Computed properties of RbK5P2 (P3m1)

The starting structure is a guess, made by putting other elements into another crystal's structure, and relaxing or resizing it with learned potentials.

How was it computed?
Our DFT code relaxed the cell in HSE06, with our DFT code's soft PAW datasets, plane waves to 420 eV, Gaussian smearing of 0.02 eV, and energies, forces and stresses corrected to twice the k-points along each axis by r2SCAN's change. A copy was also relaxed with r2SCAN (our DFT code).

Computing times, on virtual CPUs of a shared AMD EPYC server
Method | k-points | One run
HSE06 (our DFT code) | 4×4×2 | 76 s on 1 CPU
r2SCAN (our DFT code) | 6×6×3 | 56 s on 1 CPU
rSCAN (Quantum ESPRESSO) | 6×6×3 | not given
Hartree-Fock (our DFT code) | 3×3×2 | 1.8 min on 1 CPU
One run is the wall time to compute the 8-atom cell from scratch, at fixed geometry with those k-points, plus any analysis of its bands, orbitals and charges, which differs between methods. Semilocal runs correct the energies, forces and stresses of HSE06 (our DFT code) and Hartree-Fock (our DFT code) for a coarse k-mesh, and a single run's time leaves them out.

The formation energy's elemental references include orthorhombic P.

Where are the atoms?
{"space_group": "P3m1 (No. 156)", "abc_angstrom": [5.716, 5.716, 10.22], "angles": [90, 90, 120], "sites": [["P", "1a", 0, 0, 0.6615], ["P", "1b", 0.3333, 0.6667, 0.169], ["K", "1a", 0, 0, 0.3383], ["K", "1b", 0.3333, 0.6667, 0.4945], ["K", "1b", 0.3333, 0.6667, 0.8342], ["K", "1c", 0.6667, 0.3333, 0.1732], ["K", "1c", 0.6667, 0.3333, 0.6599], ["Rb", "1a", 0, 0, 0.9992]]}

What does the calculation predict?
Property | Method and value
Band gap (eV) | HSE06 gives 0.75, r2SCAN gives 0.54
Formation energy (eV/atom) | HSE06 gives −0.232, r2SCAN gives −0.339
Volume per atom (Å³) | HSE06 gives 36.14, r2SCAN gives 35.85

In HSE06 the gap is indirect. Hartree-Fock typically makes a semiconductor's gap 5.9 eV too wide. Hartree-Fock in our DFT code disagrees on the band gap, giving 5.14 eV. All-electron WC in the program FLEUR disagrees on the band gap, giving 0.18 eV.

What is known of its stability?
At 0 K, HSE06 finds no imaginary vibration at the zone centre.